Relaxed structures: Fm-3m TaN(100) on Im-3m W(100)

5 cells of TaN(100) on 5 of W(100), with [03-1] along [02-1]; the film is strained by +1.8% and +1.8% in the plane and −0.5% along its normal. The learned potential PET-MAD placed the film on the substrate, for up to three pairs of terminations. DFT then relaxed up to 6 Å on each side of the interface, with the rest of the substrate held and the rest of the film rigid, and the same atoms of each slab alone.

The interface (30 N, 30 Ta and 40 W atoms), relaxed in r2SCAN+rVV10:
100
Lattice="3.1589 6.3177 0 -6.3177 3.1589 0 0 0 38.4" pbc="T T F"
W -1.573 1.579 7.039
W -4.732 4.738 7.039
W -1.573 4.738 7.039
W 1.586 4.738 7.039
W -1.573 7.897 7.039
W -6.315 3.159 8.434
W -3.156 3.159 8.434
W 0.002 3.159 8.434
W -3.156 6.318 8.434
W 0.002 6.318 8.434
W -1.579 1.58 10.084
W -4.738 4.738 10.084
W -1.579 4.738 10.084
W 1.58 4.738 10.084
W -1.579 7.897 10.084
W 0 0 11.628
W -3.159 3.159 11.628
W 0 3.159 11.628
W -3.159 6.318 11.628
W 0 6.318 11.628
W -1.574 1.582 13.225
W -4.738 4.739 13.225
W -1.584 4.735 13.225
W 1.575 4.734 13.217
W -1.575 7.901 13.218
W -0.002 3.147 14.81
W -6.314 3.16 14.796
W -3.156 3.171 14.811
W -3.163 6.318 14.797
W 0.001 6.319 14.756
W -1.583 1.584 16.414
W -4.74 4.736 16.442
W -1.573 4.735 16.414
W 1.551 4.708 16.361
W -1.55 7.925 16.361
W 0.002 6.325 17.822
W 3.06 6.149 17.885
W -3.052 6.479 17.887
W 0.004 3.07 18.075
W -3.166 3.257 18.073
N -3.159 7.885 19.807
Ta 1.009 5.157 20
Ta -1 7.487 19.993
N 0.606 2.925 20.163
N -3.761 3.38 20.204
Ta 0.364 0.757 20.268
Ta -1.578 3.143 20.296
Ta -3.521 5.542 20.264
N -1.857 1.027 20.504
N -1.313 5.293 20.51
Ta -3.174 7.865 22.242
Ta 0.733 2.692 22.343
N 1.02 4.919 22.346
Ta -3.913 3.586 22.394
N -1.005 7.673 22.388
N 0.17 0.546 22.509
N -1.543 3.163 22.497
Ta -1.058 5.451 22.511
N -3.322 5.72 22.514
Ta 1.083 7.112 22.513
N 0.651 3.015 24.461
N -3.68 3.32 24.495
N -3.145 7.894 24.501
N -1.727 1.068 24.573
N -1.44 5.403 24.582
Ta -1.444 3.231 24.704
Ta -5.863 3.887 24.684
Ta 0.932 5.202 24.682
Ta -3.631 5.534 24.677
Ta -0.834 7.493 24.691
Ta 0.477 2.793 26.713
Ta -3.946 3.425 26.713
Ta -1.419 5.32 26.713
Ta 1.108 7.215 26.713
Ta -3.314 7.847 26.713
N 0.147 0.575 26.864
N -1.748 3.102 26.864
N 0.779 4.998 26.864
N -3.644 5.629 26.864
N -1.117 7.525 26.864
N 0.591 2.861 28.888
N -3.831 3.493 28.888
N -1.304 5.388 28.888
N 1.223 7.283 28.888
N -3.199 7.915 28.888
Ta 0.275 0.648 29.104
Ta -1.621 3.175 29.104
Ta 0.907 5.07 29.104
Ta -3.516 5.702 29.104
Ta -0.989 7.597 29.104
Ta 0.473 2.804 31.023
Ta -3.949 3.435 31.023
Ta -1.422 5.331 31.023
Ta 1.105 7.226 31.023
Ta -3.317 7.858 31.023
N 0.16 0.596 31.364
N -1.735 3.123 31.364
N 0.792 5.018 31.364
N -3.63 5.65 31.364
N -1.103 7.545 31.364

The strained slab of Fm-3m TaN(100) alone (30 N and 30 Ta atoms), relaxed in r2SCAN+rVV10:
60
Lattice="3.1589 6.3177 0 -6.3177 3.1589 0 0 0 25.6" pbc="T T F"
N -1.195 5.316 7.093
N 0.751 2.787 7.173
N -3.644 3.312 7.168
N -1.726 0.897 7.255
N -3.069 7.806 7.303
Ta -1.434 3.161 7.509
Ta -5.829 3.731 7.541
Ta 0.988 4.993 7.537
Ta -3.387 5.515 7.527
Ta -0.805 7.444 7.518
Ta -1.062 5.349 9.437
Ta 0.828 2.624 9.461
Ta -3.792 3.491 9.471
Ta 1.224 7.033 9.486
Ta -3.031 7.882 9.516
N -1.475 3.048 9.553
N 1.111 4.798 9.641
N -3.236 5.686 9.624
N -0.884 7.616 9.626
N 0.264 0.543 9.652
N -1.609 0.935 11.635
N 0.806 2.894 11.63
N -3.583 3.239 11.633
N -1.212 5.253 11.604
N -3.015 7.81 11.715
Ta -1.358 3.093 11.841
Ta -5.734 3.817 11.84
Ta 1.032 5.115 11.815
Ta -3.421 5.455 11.824
Ta -0.685 7.36 11.824
Ta 0.543 2.72 13.841
Ta -3.879 3.352 13.841
Ta -1.352 5.247 13.841
Ta 1.175 7.142 13.841
Ta -3.247 7.774 13.841
N 0.214 0.502 13.993
N -1.682 3.029 13.993
N 0.845 4.925 13.993
N -3.577 5.557 13.993
N -1.05 7.452 13.993
N 0.658 2.788 16.016
N -3.765 3.42 16.016
N -1.238 5.315 16.016
N 1.29 7.21 16.016
N -3.133 7.842 16.016
Ta -1.554 3.102 16.232
Ta -5.976 3.734 16.232
Ta 0.973 4.997 16.232
Ta -3.449 5.629 16.232
Ta -0.922 7.524 16.232
Ta 0.54 2.731 18.151
Ta -3.882 3.362 18.151
Ta -1.355 5.258 18.151
Ta 1.172 7.153 18.151
Ta -3.251 7.785 18.151
N 0.227 0.523 18.493
N -1.668 3.05 18.493
N 0.859 4.945 18.493
N -3.564 5.577 18.493
N -1.037 7.472 18.493
